Relaxed structures from a DFT study of Fe on Mo's site in free-standing monolayer 2H-MoTe2

They can include metastable forms and reference structures, such as a clean host or a free molecule. Learned potentials proposed many of the starting structures, and made any amorphous part.

A slab (FeMo35Te72, charge +1, net moment 3 μB), relaxed in HSE06:
108
Lattice="21.0747 0 0 -10.5374 18.2512 0 0 0 20" pbc="T T F"
Te 3.542 2.036 8.216
Te 7.04 2.025 8.216
Te 10.537 2.033 8.202
Te 14.033 2.027 8.215
Te 17.531 2.035 8.213
Te -1.756 5.096 8.158
Te 1.754 5.096 8.155
Te 5.27 5.085 8.215
Te 8.781 5.074 8.214
Te 12.291 5.075 8.214
Te 15.803 5.084 8.216
Te -3.519 8.114 8.211
Te -0.001 8.099 8.233
Te 3.517 8.113 8.212
Te 7.029 8.116 8.204
Te 10.537 8.117 8.212
Te 14.044 8.116 8.204
Te -5.265 11.145 8.209
Te -1.754 11.149 8.206
Te 1.752 11.149 8.206
Te 5.264 11.146 8.21
Te 8.776 11.157 8.215
Te 12.297 11.157 8.216
Te -6.993 14.18 8.183
Te -3.506 14.189 8.225
Te -0.001 14.186 8.205
Te 3.503 14.189 8.223
Te 6.993 14.181 8.185
Te 10.536 14.199 8.213
Te -5.216 17.214 8.161
Te -1.744 17.235 8.211
Te 1.743 17.235 8.211
Te 5.215 17.215 8.167
Te -8.732 17.236 8.286
Te 8.73 17.237 8.28
Te -0.002 1.972 8.37
Mo 3.676 0 10
Mo 10.537 0.012 10
Mo 17.409 0.001 10
Mo 8.792 3.04 10
Mo 12.282 3.041 10
Mo 5.291 3.058 10
Mo 15.784 3.054 10
Mo 1.835 3.169 10
Mo 19.237 3.164 10
Mo 0 6.031 10
Mo -3.488 6.084 10
Mo 3.486 6.082 10
Mo 7.024 6.099 10
Mo 10.537 6.091 10
Mo 14.048 6.098 10
Mo -1.77 9.129 10
Mo 1.767 9.128 10
Mo 5.278 9.121 10
Mo 8.777 9.129 10
Mo 12.297 9.128 10
Mo 15.795 9.121 10
Mo -7.01 12.175 10
Mo -3.509 12.151 10
Mo -0.001 12.162 10
Mo 3.507 12.153 10
Mo 7.011 12.174 10
Mo 10.535 12.173 10
Mo -8.723 15.135 10
Mo 8.724 15.143 10
Mo -5.278 15.226 10
Mo -1.742 15.209 10
Mo 1.741 15.208 10
Mo 5.272 15.223 10
Fe 10.533 18.064 10
Mo -3.511 18.231 10
Mo 3.507 18.234 10
Te -0.002 1.972 11.63
Te -8.732 17.236 11.714
Te 8.73 17.237 11.721
Te 3.542 2.036 11.784
Te 7.04 2.025 11.784
Te 10.537 2.033 11.798
Te 14.033 2.027 11.785
Te 17.531 2.035 11.787
Te -1.756 5.096 11.842
Te 1.754 5.096 11.845
Te 5.27 5.085 11.785
Te 8.781 5.074 11.786
Te 12.291 5.075 11.786
Te 15.803 5.084 11.784
Te -3.519 8.114 11.789
Te -0.001 8.099 11.767
Te 3.517 8.113 11.788
Te 7.029 8.117 11.796
Te 10.537 8.117 11.788
Te 14.044 8.116 11.796
Te -5.265 11.145 11.791
Te -1.754 11.149 11.794
Te 1.752 11.149 11.794
Te 5.264 11.146 11.79
Te 8.776 11.157 11.785
Te 12.297 11.157 11.784
Te -6.993 14.18 11.817
Te -3.506 14.189 11.775
Te -0.001 14.186 11.795
Te 3.503 14.189 11.777
Te 6.993 14.181 11.814
Te 10.536 14.199 11.787
Te -5.216 17.214 11.839
Te -1.744 17.235 11.789
Te 1.743 17.235 11.789
Te 5.215 17.215 11.833

A slab (FeMo35Te72, charge +1, net moment 5 μB), relaxed in HSE06:
108
Lattice="21.0747 0 0 -10.5374 18.2512 0 0 0 20" pbc="T T F"
Te -1.753 5.126 8.138
Te 1.753 5.129 8.136
Te -5.209 17.206 8.14
Te 5.211 17.208 8.142
Te 3.525 2.025 8.244
Te 7.035 2.024 8.216
Te 10.537 2.032 8.197
Te 14.04 2.024 8.217
Te 17.548 2.027 8.24
Te 5.263 5.083 8.213
Te 8.779 5.071 8.218
Te 12.295 5.071 8.218
Te 15.81 5.084 8.213
Te -3.52 8.121 8.215
Te 0 8.115 8.231
Te 3.52 8.121 8.215
Te 7.029 8.114 8.205
Te 10.537 8.11 8.207
Te 14.045 8.114 8.205
Te -5.264 11.147 8.203
Te 5.265 11.147 8.203
Te 8.777 11.148 8.22
Te 12.298 11.148 8.22
Te -1.753 11.156 8.206
Te 1.754 11.156 8.206
Te -7.004 14.181 8.201
Te -3.507 14.188 8.226
Te 0 14.19 8.202
Te 3.508 14.189 8.226
Te 7.005 14.182 8.2
Te 10.537 14.175 8.188
Te -1.745 17.237 8.217
Te 1.746 17.237 8.216
Te -8.733 17.228 8.292
Te 8.732 17.227 8.291
Te 0.001 2.015 8.374
Mo 10.538 0.02 10
Mo 8.793 3.032 10
Mo 12.281 3.033 10
Mo 5.293 3.061 10
Mo 15.783 3.061 10
Mo -1.825 3.229 10
Mo 1.822 3.235 10
Mo 0 6.047 10
Mo -3.483 6.085 10
Mo 3.482 6.085 10
Mo 7.015 6.096 10
Mo 10.537 6.09 10
Mo 14.059 6.096 10
Mo -1.767 9.137 10
Mo 1.767 9.138 10
Mo 5.282 9.13 10
Mo 8.782 9.116 10
Mo 12.292 9.117 10
Mo 15.793 9.129 10
Mo -3.513 12.15 10
Mo -7.003 12.164 10
Mo 0.001 12.171 10
Mo 3.514 12.15 10
Mo 7.003 12.165 10
Mo 10.538 12.174 10
Mo 8.775 15.121 10
Mo 12.3 15.122 10
Mo -5.271 15.238 10
Mo -1.739 15.205 10
Mo 1.74 15.206 10
Mo 5.274 15.239 10
Fe 10.535 18.093 10
Mo -6.846 18.197 10
Mo -3.526 18.228 10
Mo 3.526 18.228 10
Mo 6.848 18.205 10
Te 0.001 2.014 11.626
Te -8.733 17.228 11.707
Te 8.732 17.227 11.708
Te 3.525 2.025 11.757
Te 7.035 2.024 11.784
Te 10.537 2.032 11.803
Te 14.04 2.024 11.783
Te 17.548 2.026 11.76
Te 5.263 5.083 11.787
Te 8.779 5.071 11.782
Te 12.295 5.071 11.782
Te 15.81 5.084 11.788
Te -3.52 8.121 11.785
Te 0 8.115 11.769
Te 3.52 8.121 11.785
Te 7.029 8.114 11.795
Te 10.537 8.11 11.794
Te 14.045 8.114 11.795
Te -5.264 11.147 11.797
Te 5.265 11.147 11.797
Te 8.777 11.148 11.78
Te 12.298 11.148 11.78
Te -1.753 11.156 11.794
Te 1.754 11.156 11.794
Te -7.005 14.182 11.799
Te -3.507 14.188 11.774
Te 0.001 14.19 11.799
Te 3.508 14.189 11.774
Te 7.005 14.182 11.8
Te 10.537 14.175 11.812
Te -1.745 17.237 11.783
Te 1.746 17.237 11.784
Te -1.753 5.127 11.862
Te 1.753 5.129 11.864
Te -5.209 17.206 11.86
Te 5.211 17.207 11.858

A slab (FeMo35Te72, charge +1, net moment 1 μB), relaxed in HSE06:
108
Lattice="21.0747 0 0 -10.5374 18.2512 0 0 0 20" pbc="T T F"
Te 3.525 2.027 8.209
Te 7.031 2.023 8.212
Te 10.533 2.03 8.206
Te 14.033 2.026 8.217
Te 17.53 2.045 8.198
Te -1.764 5.104 8.172
Te 1.749 5.086 8.178
Te 5.266 5.072 8.216
Te 8.778 5.07 8.212
Te 12.287 5.072 8.21
Te 15.798 5.083 8.217
Te -3.518 8.119 8.208
Te 0 8.108 8.226
Te 3.516 8.111 8.212
Te 7.026 8.11 8.203
Te 10.534 8.112 8.212
Te 14.044 8.112 8.206
Te -5.263 11.145 8.211
Te 5.27 11.149 8.212
Te 12.3 11.149 8.212
Te -1.751 11.151 8.208
Te 1.757 11.151 8.205
Te 8.776 11.153 8.216
Te -6.989 14.171 8.184
Te -3.502 14.188 8.219
Te 0.003 14.189 8.208
Te 3.515 14.195 8.226
Te 7.007 14.192 8.178
Te 10.543 14.183 8.209
Te -5.231 17.217 8.184
Te -1.747 17.234 8.211
Te 1.746 17.236 8.208
Te 5.234 17.225 8.172
Te -0.028 2.007 8.324
Te -8.741 17.213 8.268
Te 8.784 17.27 8.323
Mo 10.537 0.007 10
Mo 17.428 0.029 10
Mo 5.275 3.038 10
Mo 8.781 3.039 9.999
Mo 12.279 3.044 10
Mo 15.79 3.05 10
Mo 1.808 3.113 10
Mo 19.225 3.141 10
Mo -3.501 6.095 10
Mo -0.005 6.053 10
Mo 3.491 6.079 9.999
Mo 7.022 6.09 9.999
Mo 10.534 6.084 9.999
Mo 14.04 6.093 10
Mo -1.766 9.129 10
Mo 1.766 9.13 9.999
Mo 5.278 9.119 9.999
Mo 8.773 9.123 9.999
Mo 12.295 9.125 10
Mo 15.799 9.12 10
Mo -7.013 12.168 10
Mo -3.507 12.156 10
Mo 0.005 12.163 10
Mo 3.512 12.155 9.999
Mo 7.017 12.186 9.999
Mo 10.543 12.162 10
Mo -8.726 15.125 10.001
Mo 8.744 15.128 10
Mo -5.271 15.209 10.001
Mo -1.745 15.208 10
Mo 1.747 15.214 10
Mo 5.292 15.228 10
Fe -10.44 18.194 10.001
Mo -6.925 18.243 10
Mo -3.508 18.239 10
Mo 3.507 18.233 10
Te -0.028 2.007 11.677
Te -8.741 17.213 11.733
Te 8.784 17.27 11.677
Te 3.525 2.028 11.791
Te 7.031 2.024 11.787
Te 10.532 2.03 11.793
Te 14.033 2.026 11.782
Te 17.53 2.045 11.803
Te -1.764 5.105 11.828
Te 1.75 5.086 11.821
Te 5.266 5.073 11.782
Te 8.778 5.07 11.786
Te 12.287 5.072 11.789
Te 15.798 5.083 11.782
Te -3.518 8.119 11.792
Te 0 8.108 11.773
Te 3.516 8.111 11.786
Te 7.026 8.11 11.795
Te 10.534 8.112 11.786
Te 14.044 8.112 11.794
Te -5.263 11.144 11.789
Te 5.27 11.149 11.787
Te 12.299 11.148 11.787
Te -1.75 11.151 11.792
Te 1.758 11.151 11.794
Te 8.776 11.152 11.782
Te -6.989 14.17 11.817
Te -3.502 14.188 11.782
Te 0.004 14.189 11.792
Te 3.515 14.195 11.773
Te 7.006 14.191 11.821
Te 10.543 14.183 11.791
Te -5.231 17.217 11.817
Te -1.747 17.234 11.789
Te 1.746 17.236 11.792
Te 5.233 17.224 11.828

A slab (FeMo35Te72, net moment 2 μB), relaxed in HSE06:
108
Lattice="21.0747 0 0 -10.5374 18.2512 0 0 0 20" pbc="T T F"
Te 3.545 2.041 8.202
Te 7.035 2.024 8.219
Te 10.537 2.029 8.209
Te 14.04 2.024 8.219
Te 17.53 2.041 8.203
Te -1.753 5.087 8.173
Te 1.753 5.087 8.173
Te 5.266 5.084 8.224
Te 8.781 5.072 8.213
Te 12.294 5.072 8.213
Te 15.809 5.084 8.224
Te -3.513 8.118 8.209
Te 0 8.106 8.233
Te 3.513 8.118 8.208
Te 7.027 8.115 8.206
Te 10.537 8.116 8.219
Te 14.048 8.115 8.206
Te -5.265 11.15 8.219
Te 5.265 11.15 8.219
Te -1.752 11.153 8.205
Te 1.752 11.153 8.205
Te 8.776 11.158 8.214
Te 12.298 11.158 8.214
Te -6.988 14.18 8.173
Te -3.503 14.191 8.221
Te 0 14.19 8.21
Te 3.502 14.191 8.221
Te 6.987 14.18 8.173
Te 10.537 14.203 8.237
Te -5.234 17.218 8.183
Te -1.746 17.235 8.209
Te 1.746 17.235 8.209
Te 5.233 17.218 8.183
Te -8.744 17.234 8.286
Te 8.744 17.234 8.287
Te 0 1.94 8.37
Mo 3.636 0.026 10
Mo 10.537 0.002 10
Mo 17.438 0.024 10
Mo 5.283 3.049 10
Mo 8.789 3.042 10
Mo 12.286 3.042 10
Mo 15.792 3.049 10
Mo 1.842 3.128 10
Mo 19.234 3.129 10
Mo 0 6.048 10
Mo -3.485 6.1 10
Mo 3.485 6.1 10
Mo 7.031 6.098 10
Mo 10.537 6.084 10
Mo 14.044 6.098 10
Mo -1.769 9.137 10
Mo 1.769 9.137 10
Mo 5.273 9.119 10
Mo 8.771 9.133 10
Mo 12.303 9.133 10
Mo 15.801 9.119 10
Mo -7.019 12.186 10
Mo -3.501 12.16 10
Mo 0 12.162 10
Mo 3.501 12.16 10
Mo 7.019 12.185 10
Mo 10.537 12.158 10
Mo -8.693 15.149 10
Mo 8.692 15.148 10
Mo -5.276 15.203 10
Mo -1.745 15.212 10
Mo 1.745 15.212 10
Mo 5.276 15.203 10
Fe 10.537 18.067 10
Mo -3.503 18.228 10
Mo 3.503 18.228 10
Te 0 1.94 11.63
Te -8.744 17.234 11.714
Te 8.744 17.234 11.713
Te 3.545 2.041 11.797
Te 7.035 2.024 11.781
Te 10.537 2.029 11.791
Te 14.04 2.024 11.781
Te 17.53 2.041 11.797
Te -1.752 5.087 11.827
Te 1.753 5.087 11.826
Te 5.266 5.084 11.776
Te 8.781 5.072 11.787
Te 12.294 5.072 11.787
Te 15.809 5.084 11.776
Te -3.513 8.118 11.791
Te 0 8.105 11.767
Te 3.513 8.118 11.791
Te 7.027 8.115 11.794
Te 10.537 8.116 11.781
Te 14.048 8.115 11.794
Te -5.265 11.15 11.781
Te 5.265 11.15 11.781
Te -1.752 11.153 11.795
Te 1.752 11.153 11.795
Te 8.776 11.158 11.786
Te 12.298 11.158 11.786
Te -6.988 14.18 11.827
Te -3.503 14.191 11.779
Te 0 14.19 11.79
Te 3.502 14.191 11.779
Te 6.987 14.18 11.827
Te 10.537 14.203 11.763
Te -5.234 17.218 11.817
Te -1.746 17.235 11.791
Te 1.746 17.235 11.791
Te 5.234 17.218 11.817

A slab (FeMo35Te72, net moment 4 μB), relaxed in HSE06:
108
Lattice="21.0747 0 0 -10.5374 18.2512 0 0 0 20" pbc="T T F"
Te -1.747 5.146 8.122
Te 5.207 17.192 8.122
Te 3.528 2.031 8.215
Te 7.032 2.028 8.215
Te 10.537 2.029 8.204
Te 14.05 2.014 8.214
Te 1.751 5.108 8.181
Te 5.264 5.077 8.221
Te 8.782 5.07 8.214
Te 12.302 5.065 8.223
Te 15.818 5.076 8.214
Te -3.518 8.122 8.221
Te 0.003 8.128 8.226
Te 3.516 8.122 8.209
Te 7.026 8.111 8.208
Te 10.538 8.111 8.214
Te 14.049 8.112 8.204
Te 5.261 11.146 8.21
Te 12.298 11.147 8.214
Te -5.267 11.153 8.212
Te -1.757 11.16 8.206
Te 1.749 11.158 8.206
Te 8.772 11.154 8.221
Te -7.001 14.182 8.193
Te -3.506 14.192 8.216
Te -0.005 14.193 8.206
Te 3.501 14.185 8.226
Te 6.989 14.181 8.18
Te 10.542 14.181 8.217
Te -8.737 17.212 8.218
Te -5.246 17.224 8.194
Te -1.755 17.237 8.211
Te 1.744 17.237 8.221
Te -0.008 2.004 8.35
Te 17.582 2.017 8.28
Te 8.799 17.257 8.351
Mo 10.526 0.011 10
Mo 5.282 3.043 10
Mo 8.79 3.04 10
Mo 12.29 3.021 10
Mo 1.819 3.142 10
Mo 15.775 3.06 10
Mo -1.765 3.271 10
Mo -3.477 6.082 10
Mo -0.017 6.079 10
Mo 3.492 6.102 10
Mo 7.026 6.091 10
Mo 10.538 6.084 10
Mo 14.066 6.097 10
Mo -1.761 9.145 10
Mo 1.768 9.142 10
Mo 5.273 9.123 10
Mo 8.776 9.122 10
Mo 12.301 9.119 10
Mo 15.791 9.13 10
Mo 3.504 12.149 10
Mo -7.017 12.172 10
Mo -3.509 12.163 10
Mo -0.005 12.171 10
Mo 6.998 12.177 10
Mo 10.543 12.155 10
Mo 8.724 15.104 10
Mo -8.737 15.16 10
Mo -5.266 15.208 10
Mo -1.75 15.209 10
Mo 1.737 15.204 10
Mo 5.264 15.226 10
Fe -10.34 18.139 10
Mo 6.822 18.145 10
Mo -6.962 18.24 10
Mo -3.512 18.242 10
Mo 3.532 18.221 10
Te 8.799 17.257 11.649
Te -0.008 2.004 11.65
Te 17.582 2.017 11.72
Te 3.528 2.031 11.784
Te 7.032 2.028 11.785
Te 10.537 2.029 11.796
Te 14.05 2.014 11.786
Te 1.751 5.108 11.818
Te 5.264 5.077 11.779
Te 8.782 5.07 11.786
Te 12.302 5.065 11.777
Te 15.818 5.076 11.786
Te -3.518 8.122 11.779
Te 0.003 8.127 11.774
Te 3.516 8.122 11.791
Te 7.026 8.111 11.792
Te 10.538 8.111 11.786
Te 14.049 8.112 11.796
Te 5.261 11.146 11.79
Te 12.298 11.147 11.786
Te -5.267 11.153 11.788
Te -1.757 11.16 11.794
Te 1.749 11.158 11.794
Te 8.772 11.154 11.779
Te -7 14.182 11.807
Te -3.506 14.192 11.784
Te -0.006 14.193 11.794
Te 3.5 14.185 11.774
Te 6.989 14.181 11.82
Te 10.542 14.181 11.784
Te -8.737 17.212 11.782
Te -5.246 17.224 11.806
Te -1.755 17.237 11.789
Te 1.744 17.237 11.779
Te -1.747 5.146 11.878
Te 5.207 17.192 11.878

A slab (FeMo35Te72), relaxed in HSE06:
108
Lattice="21.0747 0 0 -10.5374 18.2512 0 0 0 20" pbc="T T F"
Te 3.53 2.034 8.209
Te 7.037 2.022 8.217
Te 10.54 2.029 8.207
Te 14.042 2.02 8.22
Te 17.537 2.031 8.216
Te -1.755 5.106 8.167
Te 1.752 5.094 8.169
Te 5.269 5.077 8.22
Te 8.785 5.07 8.214
Te 12.299 5.07 8.214
Te 15.814 5.082 8.223
Te -3.514 8.124 8.207
Te 0 8.109 8.23
Te 3.515 8.112 8.213
Te 7.03 8.111 8.206
Te 10.541 8.115 8.216
Te 14.051 8.115 8.207
Te -5.262 11.148 8.211
Te 1.752 11.149 8.204
Te 5.264 11.144 8.214
Te -1.752 11.153 8.206
Te 8.779 11.155 8.216
Te 12.302 11.158 8.216
Te -6.987 14.179 8.179
Te -3.503 14.189 8.222
Te -0.001 14.186 8.208
Te 3.501 14.185 8.222
Te 6.99 14.176 8.181
Te 10.536 14.2 8.224
Te -5.215 17.214 8.168
Te -1.742 17.233 8.209
Te 1.741 17.23 8.208
Te 5.217 17.211 8.172
Te -8.742 17.239 8.307
Te 8.733 17.229 8.268
Te -0.008 1.964 8.361
Mo 3.671 0.005 10
Mo 10.537 0.003 10
Mo 5.283 3.043 10
Mo 8.789 3.038 10
Mo 12.286 3.039 10
Mo 15.79 3.05 10
Mo 1.829 3.141 10
Mo 19.241 3.163 10
Mo -3.484 6.11 10
Mo 0.008 6.056 10
Mo 3.489 6.083 10
Mo 7.029 6.093 10
Mo 10.541 6.084 10
Mo 14.05 6.097 10
Mo -1.768 9.136 10
Mo 1.766 9.134 10
Mo 5.276 9.115 10
Mo 8.777 9.126 10
Mo 12.303 9.13 10
Mo 15.803 9.125 10
Mo -7.006 12.178 10
Mo -3.505 12.156 10
Mo 0.001 12.161 10
Mo 3.502 12.151 10
Mo 7.014 12.173 9.999
Mo 10.539 12.164 10
Mo -8.706 15.133 10
Mo 8.709 15.137 10
Mo -5.27 15.217 10
Mo -1.743 15.208 10
Mo 1.74 15.207 10
Mo 5.268 15.204 10
Fe 10.477 18.069 10.001
Mo -3.502 18.23 10
Mo 3.495 18.222 10
Mo 6.875 18.242 10
Te -0.008 1.965 11.64
Te -8.742 17.239 11.694
Te 8.732 17.229 11.733
Te 3.53 2.034 11.791
Te 7.037 2.022 11.783
Te 10.54 2.029 11.792
Te 14.042 2.02 11.78
Te 17.536 2.03 11.784
Te -1.755 5.107 11.833
Te 1.752 5.094 11.831
Te 5.269 5.077 11.78
Te 8.785 5.071 11.785
Te 12.299 5.07 11.785
Te 15.814 5.082 11.777
Te -3.514 8.124 11.793
Te 0 8.11 11.77
Te 3.515 8.112 11.787
Te 7.03 8.111 11.793
Te 10.541 8.115 11.783
Te 14.051 8.115 11.792
Te -5.262 11.148 11.788
Te 1.752 11.149 11.795
Te 5.264 11.144 11.785
Te -1.752 11.153 11.793
Te 8.779 11.155 11.784
Te 12.302 11.158 11.783
Te -6.987 14.179 11.82
Te -3.503 14.189 11.777
Te -0.001 14.186 11.792
Te 3.501 14.185 11.777
Te 6.99 14.176 11.818
Te 10.536 14.2 11.776
Te -5.215 17.213 11.832
Te -1.742 17.233 11.79
Te 1.741 17.23 11.792
Te 5.217 17.211 11.827

A slab (FeMo35Te72, charge -1, net moment 3 μB), relaxed in r2SCAN+rVV10:
108
Lattice="21.2375 0 0 -10.6187 18.3922 0 0 0 20" pbc="T T F"
Te 3.55 2.05 8.202
Te 7.081 2.036 8.217
Te 10.62 2.042 8.204
Te 14.158 2.036 8.213
Te 17.689 2.05 8.199
Te -1.765 5.132 8.18
Te 1.767 5.132 8.18
Te 5.303 5.114 8.217
Te 8.848 5.108 8.209
Te 12.393 5.109 8.21
Te 15.937 5.115 8.217
Te -3.537 8.182 8.207
Te 0.001 8.176 8.221
Te 3.539 8.181 8.204
Te 7.078 8.175 8.204
Te 10.621 8.177 8.209
Te 14.163 8.176 8.206
Te -5.301 11.237 8.206
Te -1.766 11.241 8.203
Te 1.766 11.241 8.2
Te 5.303 11.236 8.201
Te 8.843 11.243 8.212
Te 12.399 11.244 8.216
Te -7.056 14.297 8.178
Te -3.538 14.304 8.22
Te -0.001 14.301 8.2
Te 3.536 14.303 8.214
Te 7.057 14.296 8.173
Te 10.621 14.294 8.198
Te -5.291 17.357 8.179
Te -1.764 17.367 8.204
Te 1.763 17.367 8.202
Te 5.291 17.356 8.174
Te 0.001 2.013 8.331
Te -8.875 17.387 8.33
Te 8.877 17.387 8.325
Fe -0.001 0 10.002
Mo 3.649 0.02 10.003
Mo 10.619 -0.001 9.999
Mo 17.59 0.019 9.998
Mo 1.841 3.149 10.004
Mo 5.311 3.066 10.003
Mo 8.856 3.063 10.001
Mo 12.385 3.062 10
Mo 15.928 3.065 10.001
Mo 19.397 3.149 10.003
Mo -3.515 6.147 10.003
Mo 0.001 6.117 10.004
Mo 3.518 6.148 10.002
Mo 7.08 6.138 10.001
Mo 10.62 6.131 10.001
Mo 14.161 6.138 10.002
Mo -5.306 9.197 10.003
Mo -1.775 9.208 10.003
Mo 1.778 9.207 10.001
Mo 5.308 9.197 9.999
Mo 8.844 9.195 9.999
Mo 12.397 9.194 10.001
Mo -7.052 12.274 10.002
Mo -3.532 12.251 10.002
Mo 0 12.262 10
Mo 3.533 12.251 9.997
Mo 7.055 12.272 9.996
Mo 10.619 12.261 9.999
Mo 8.811 15.224 9.997
Mo 12.428 15.224 10.001
Mo -5.321 15.334 10.002
Mo -1.756 15.328 10
Mo 1.757 15.327 9.997
Mo 5.319 15.332 9.995
Mo -3.536 18.365 10.002
Mo 3.536 18.365 9.997
Te 0 2.012 11.676
Te -8.876 17.386 11.674
Te 8.874 17.385 11.672
Te 3.551 2.05 11.805
Te 7.082 2.036 11.787
Te 10.621 2.041 11.796
Te 14.158 2.034 11.785
Te 17.687 2.047 11.802
Te -1.765 5.131 11.827
Te 1.768 5.133 11.827
Te 5.304 5.115 11.787
Te 8.848 5.109 11.792
Te 12.392 5.108 11.792
Te 15.936 5.113 11.787
Te -3.537 8.182 11.799
Te 0.002 8.178 11.784
Te 3.54 8.183 11.797
Te 7.078 8.177 11.795
Te 10.62 8.178 11.791
Te 14.162 8.176 11.798
Te -5.301 11.238 11.799
Te -1.764 11.243 11.801
Te 1.768 11.243 11.798
Te 5.303 11.238 11.793
Te 8.841 11.244 11.784
Te 12.397 11.244 11.786
Te -7.057 14.297 11.826
Te -3.536 14.305 11.783
Te 0.001 14.302 11.797
Te 3.538 14.304 11.779
Te 7.056 14.296 11.819
Te 10.618 14.294 11.8
Te -5.29 17.357 11.826
Te -1.762 17.367 11.797
Te 1.765 17.365 11.794
Te 5.29 17.354 11.82

A slab (FeMo35Te72, charge -1, net moment 1 μB), relaxed in r2SCAN+rVV10:
108
Lattice="21.2375 0 0 -10.6187 18.3922 0 0 0 20" pbc="T T F"
Te -5.261 17.345 8.149
Te 7.081 2.031 8.22
Te 10.619 2.043 8.204
Te 14.155 2.039 8.212
Te 17.682 2.043 8.199
Te 3.551 2.053 8.206
Te -1.762 5.118 8.174
Te 1.763 5.139 8.158
Te 5.298 5.12 8.217
Te 8.844 5.109 8.209
Te 12.39 5.111 8.21
Te 15.937 5.116 8.217
Te -3.54 8.18 8.205
Te -0.002 8.172 8.224
Te 3.538 8.185 8.203
Te 7.078 8.179 8.205
Te 10.618 8.18 8.21
Te 14.158 8.179 8.203
Te -5.307 11.24 8.206
Te -1.767 11.24 8.199
Te 1.764 11.241 8.201
Te 5.302 11.239 8.206
Te 8.844 11.248 8.209
Te 12.392 11.253 8.217
Te -7.06 14.309 8.179
Te -3.535 14.302 8.223
Te 0.001 14.298 8.201
Te 3.53 14.3 8.211
Te 7.053 14.295 8.189
Te 10.616 14.319 8.209
Te -1.754 17.364 8.202
Te 1.762 17.365 8.204
Te 5.275 17.354 8.181
Te -8.865 17.421 8.345
Te 8.823 17.368 8.261
Te 0.012 1.909 8.388
Mo 3.725 0.007 10
Mo 10.622 -0.001 10
Mo 17.588 0.007 10
Mo 5.315 3.074 10
Mo 8.857 3.063 10
Mo 12.384 3.063 10
Mo 15.923 3.065 10
Mo 19.398 3.137 10
Mo 1.834 3.183 10
Mo -3.512 6.143 10
Mo 0.003 6.105 10
Mo 7.078 6.143 10
Mo 10.616 6.133 10
Mo 14.159 6.142 10
Mo 3.505 6.152 10
Mo -1.78 9.209 10
Mo 1.778 9.209 10
Mo 5.308 9.199 10
Mo 8.844 9.204 10
Mo 12.394 9.2 10
Mo 15.924 9.198 10
Mo -3.532 12.247 10
Mo -7.06 12.283 10
Mo -0.003 12.26 10
Mo 3.53 12.255 10
Mo 7.063 12.266 10
Mo 10.61 12.272 10
Mo -8.803 15.264 10
Mo -5.319 15.342 10
Mo -1.751 15.328 10
Mo 1.759 15.323 10
Mo 5.303 15.326 10
Mo 8.799 15.282 10
Fe 10.5 18.187 10
Mo -3.53 18.35 10
Mo 3.53 18.372 10
Te 0.012 1.909 11.61
Te -8.866 17.421 11.654
Te 8.824 17.368 11.738
Te 7.081 2.031 11.78
Te 10.619 2.044 11.796
Te 14.155 2.039 11.789
Te 17.682 2.043 11.801
Te 3.551 2.053 11.793
Te -1.762 5.117 11.826
Te 1.763 5.138 11.841
Te 5.298 5.12 11.783
Te 8.844 5.109 11.792
Te 12.39 5.111 11.79
Te 15.937 5.116 11.783
Te -3.54 8.18 11.795
Te -0.002 8.171 11.776
Te 3.538 8.185 11.797
Te 7.078 8.179 11.795
Te 10.618 8.18 11.79
Te 14.158 8.179 11.798
Te -5.307 11.24 11.794
Te -1.767 11.24 11.801
Te 1.764 11.241 11.799
Te 5.302 11.238 11.795
Te 8.844 11.248 11.792
Te 12.392 11.253 11.783
Te -7.06 14.309 11.821
Te -3.535 14.302 11.778
Te 0.001 14.298 11.799
Te 3.53 14.3 11.789
Te 7.053 14.295 11.811
Te 10.616 14.319 11.791
Te -1.754 17.364 11.799
Te 1.762 17.365 11.796
Te 5.275 17.354 11.82
Te -5.262 17.346 11.851
